Relaxed crystal structures

Ru7C (P-6m2), relaxed in r2SCAN:
{"group": "P-6m2", "cell": {"a": 2.712, "c": 15.837}, "sites": [["Ru", "1a", 0, 0, 0], ["Ru", "2h", "1/3", "2/3", 0.1356], ["Ru", "2h", "1/3", "2/3", 0.4121], ["Ru", "2i", "2/3", "1/3", 0.2714], ["C", "1b", 0, 0, 0.5]]}

Ru7C (P63/mmc), relaxed in r2SCAN:
{"group": "P6_3/mmc", "cell": {"a": 2.725, "c": 31.434}, "sites": [["C", "2a", 0, 0, 0], ["Ru", "4f", "1/3", "2/3", 0.0438], ["Ru", "4f", "2/3", "1/3", 0.1161], ["Ru", "4f", "1/3", "2/3", 0.1823], ["Ru", "2d", "2/3", "1/3", 0.25]]}

Ru7C (P-6m2), no spin, relaxed in r2SCAN:
{"group": "P-6m2", "cell": {"a": 2.722, "c": 15.704}, "sites": [["Ru", "1e", "2/3", "1/3", 0], ["Ru", "2h", "1/3", "2/3", 0.1354], ["Ru", "2i", "2/3", "1/3", 0.269], ["Ru", "2h", "1/3", "2/3", 0.4116], ["C", "1b", 0, 0, 0.5]]}

Ru7C (P21), relaxed in r2SCAN:
{"group": "P2_1", "cell": {"a": 7.337, "b": 4.375, "c": 7.326, "beta": 119.54}, "sites": [["Ru", "2a", 0.2328, 0.2553, 0.2002], ["Ru", "2a", 0.6848, 0.2516, 0.3557], ["Ru", "2a", 0.0843, 0.248, 0.465], ["Ru", "2a", 0.5205, 0.241, 0.6127], ["Ru", "2a", 0.949, 0.25, 0.7543], ["Ru", "2a", 0.3595, 0.2479, 0.8867], ["Ru", "2a", 0.8322, 0.2464, 0.0539], ["C", "2a", 0.4295, 0.0037, 0.1412]]}

Ru7C (P-3m1), relaxed in r2SCAN:
{"group": "P-3m1", "cell": {"a": 2.684, "c": 32.424}, "sites": [["C", "2d", "1/3", "2/3", 0.0046], ["Ru", "2d", "1/3", "2/3", 0.0729], ["Ru", "2d", "2/3", "1/3", 0.137], ["Ru", "2d", "1/3", "2/3", 0.2026], ["Ru", "2d", "2/3", "1/3", 0.2693], ["Ru", "2d", "1/3", "2/3", 0.3351], ["Ru", "2d", "2/3", "1/3", 0.4009], ["Ru", "2d", "1/3", "2/3", 0.467]]}

Ru7C (P-3m1), relaxed in r2SCAN:
{"group": "P-3m1", "cell": {"a": 2.686, "c": 160.428}, "sites": [["C", "2d", "1/3", "2/3", 0.0016], ["C", "2d", "1/3", "2/3", 0.0112], ["C", "2c", 0, 0, 0.0143], ["C", "2c", 0, 0, 0.024], ["C", "2d", "2/3", "1/3", 0.027], ["Ru", "2d", "2/3", "1/3", 0.0403], ["Ru", "2d", "1/3", "2/3", 0.0532], ["Ru", "2d", "2/3", "1/3", 0.0664], ["Ru", "2d", "1/3", "2/3", 0.08], ["Ru", "2d", "2/3", "1/3", 0.0932], ["Ru", "2d", "1/3", "2/3", 0.1065], ["Ru", "2d", "2/3", "1/3", 0.1199], ["Ru", "2d", "1/3", "2/3", 0.1333], ["Ru", "2d", "2/3", "1/3", 0.1466], ["Ru", "2d", "1/3", "2/3", 0.1599], ["Ru", "2d", "2/3", "1/3", 0.1733], ["Ru", "2d", "1/3", "2/3", 0.1866], ["Ru", "2d", "2/3", "1/3", 0.1999], ["Ru", "2d", "1/3", "2/3", 0.2133], ["Ru", "2d", "2/3", "1/3", 0.2266], ["Ru", "2d", "1/3", "2/3", 0.2399], ["Ru", "2d", "2/3", "1/3", 0.2533], ["Ru", "2d", "1/3", "2/3", 0.2666], ["Ru", "2d", "2/3", "1/3", 0.28], ["Ru", "2d", "1/3", "2/3", 0.2933], ["Ru", "2d", "2/3", "1/3", 0.3066], ["Ru", "2d", "1/3", "2/3", 0.32], ["Ru", "2d", "2/3", "1/3", 0.3333], ["Ru", "2d", "1/3", "2/3", 0.3466], ["Ru", "2d", "2/3", "1/3", 0.36], ["Ru", "2d", "1/3", "2/3", 0.3733], ["Ru", "2d", "2/3", "1/3", 0.3866], ["Ru", "2d", "1/3", "2/3", 0.4], ["Ru", "2d", "2/3", "1/3", 0.4133], ["Ru", "2d", "1/3", "2/3", 0.4266], ["Ru", "2d", "2/3", "1/3", 0.44], ["Ru", "2d", "1/3", "2/3", 0.4533], ["Ru", "2d", "2/3", "1/3", 0.4667], ["Ru", "2d", "1/3", "2/3", 0.48], ["Ru", "2d", "2/3", "1/3", 0.4933]]}

Ru7C (R-3m), relaxed in r2SCAN:
{"group": "R-3m", "cell": {"a": 2.715, "c": 95.413}, "sites": [["C", "6c", 0, 0, 0.0073], ["Ru", "6c", "2/3", "1/3", 0.0207], ["Ru", "6c", 0, 0, 0.0442], ["Ru", "6c", "2/3", "1/3", 0.0665], ["Ru", "6c", 0, 0, 0.0886], ["Ru", "6c", "2/3", "1/3", 0.1109], ["Ru", "6c", 0, 0, 0.1333], ["Ru", "6c", "2/3", "1/3", 0.1555]]}

Ru7C (R-3m), no spin, relaxed in r2SCAN:
{"group": "R-3m", "cell": {"a": 2.701, "c": 191.418}, "sites": [["C", "6c", "2/3", "1/3", 0.0014], ["C", "6c", "2/3", "1/3", 0.0091], ["Ru", "6c", 0, 0, 0.0157], ["Ru", "6c", "2/3", "1/3", 0.0275], ["Ru", "6c", 0, 0, 0.0386], ["Ru", "6c", "2/3", "1/3", 0.0497], ["Ru", "6c", 0, 0, 0.0608], ["Ru", "6c", "2/3", "1/3", 0.072], ["Ru", "6c", 0, 0, 0.0831], ["Ru", "6c", "2/3", "1/3", 0.0943], ["Ru", "6c", 0, 0, 0.1054], ["Ru", "6c", "2/3", "1/3", 0.1165], ["Ru", "6c", 0, 0, 0.1277], ["Ru", "6c", "2/3", "1/3", 0.1388], ["Ru", "6c", 0, 0, 0.15], ["Ru", "6c", "2/3", "1/3", 0.1611]]}

Ru7C (P3m1), relaxed in r2SCAN:
{"group": "P3m1", "cell": {"a": 2.691, "c": 159.918}, "sites": [["C", "1b", "1/3", "2/3", 0.0048], ["C", "1a", 0, 0, 0.0081], ["C", "1a", 0, 0, 0.0178], ["C", "1b", "1/3", "2/3", 0.0211], ["C", "1b", "1/3", "2/3", 0.0304], ["C", "1b", "1/3", "2/3", 0.995], ["C", "1a", 0, 0, 0.9918], ["C", "1a", 0, 0, 0.9822], ["C", "1c", "2/3", "1/3", 0.979], ["C", "1c", "2/3", "1/3", 0.9697], ["Ru", "1c", "2/3", "1/3", 0.0383], ["Ru", "1b", "1/3", "2/3", 0.0524], ["Ru", "1c", "2/3", "1/3", 0.0658], ["Ru", "1b", "1/3", "2/3", 0.079], ["Ru", "1c", "2/3", "1/3", 0.0924], ["Ru", "1b", "1/3", "2/3", 0.1058], ["Ru", "1c", "2/3", "1/3", 0.1191], ["Ru", "1b", "1/3", "2/3", 0.1325], ["Ru", "1c", "2/3", "1/3", 0.1459], ["Ru", "1b", "1/3", "2/3", 0.1592], ["Ru", "1c", "2/3", "1/3", 0.1726], ["Ru", "1b", "1/3", "2/3", 0.186], ["Ru", "1c", "2/3", "1/3", 0.1993], ["Ru", "1b", "1/3", "2/3", 0.2127], ["Ru", "1c", "2/3", "1/3", 0.226], ["Ru", "1b", "1/3", "2/3", 0.2394], ["Ru", "1c", "2/3", "1/3", 0.2528], ["Ru", "1b", "1/3", "2/3", 0.2661], ["Ru", "1c", "2/3", "1/3", 0.2795], ["Ru", "1b", "1/3", "2/3", 0.2929], ["Ru", "1c", "2/3", "1/3", 0.3062], ["Ru", "1b", "1/3", "2/3", 0.3196], ["Ru", "1c", "2/3", "1/3", 0.333], ["Ru", "1b", "1/3", "2/3", 0.3463], ["Ru", "1c", "2/3", "1/3", 0.3597], ["Ru", "1b", "1/3", "2/3", 0.3731], ["Ru", "1c", "2/3", "1/3", 0.3864], ["Ru", "1b", "1/3", "2/3", 0.3998], ["Ru", "1c", "2/3", "1/3", 0.4132], ["Ru", "1b", "1/3", "2/3", 0.4265], ["Ru", "1c", "2/3", "1/3", 0.4399], ["Ru", "1b", "1/3", "2/3", 0.4533], ["Ru", "1c", "2/3", "1/3", 0.4666], ["Ru", "1b", "1/3", "2/3", 0.48], ["Ru", "1c", "2/3", "1/3", 0.4934], ["Ru", "1b", "1/3", "2/3", 0.5067], ["Ru", "1c", "2/3", "1/3", 0.5201], ["Ru", "1b", "1/3", "2/3", 0.5335], ["Ru", "1c", "2/3", "1/3", 0.5468], ["Ru", "1b", "1/3", "2/3", 0.5602], ["Ru", "1c", "2/3", "1/3", 0.5736], ["Ru", "1b", "1/3", "2/3", 0.5869], ["Ru", "1c", "2/3", "1/3", 0.6003], ["Ru", "1b", "1/3", "2/3", 0.6137], ["Ru", "1c", "2/3", "1/3", 0.627], ["Ru", "1b", "1/3", "2/3", 0.6404], ["Ru", "1c", "2/3", "1/3", 0.6538], ["Ru", "1b", "1/3", "2/3", 0.6671], ["Ru", "1c", "2/3", "1/3", 0.6805], ["Ru", "1b", "1/3", "2/3", 0.6939], ["Ru", "1c", "2/3", "1/3", 0.7072], ["Ru", "1b", "1/3", "2/3", 0.7206], ["Ru", "1c", "2/3", "1/3", 0.734], ["Ru", "1b", "1/3", "2/3", 0.7473], ["Ru", "1c", "2/3", "1/3", 0.7607], ["Ru", "1b", "1/3", "2/3", 0.7741], ["Ru", "1c", "2/3", "1/3", 0.7874], ["Ru", "1b", "1/3", "2/3", 0.8008], ["Ru", "1c", "2/3", "1/3", 0.8141], ["Ru", "1b", "1/3", "2/3", 0.8275], ["Ru", "1c", "2/3", "1/3", 0.8409], ["Ru", "1b", "1/3", "2/3", 0.8542], ["Ru", "1c", "2/3", "1/3", 0.8676], ["Ru", "1b", "1/3", "2/3", 0.881], ["Ru", "1c", "2/3", "1/3", 0.8943], ["Ru", "1b", "1/3", "2/3", 0.9077], ["Ru", "1c", "2/3", "1/3", 0.9211], ["Ru", "1b", "1/3", "2/3", 0.9343], ["Ru", "1c", "2/3", "1/3", 0.9477], ["Ru", "1b", "1/3", "2/3", 0.9618]]}
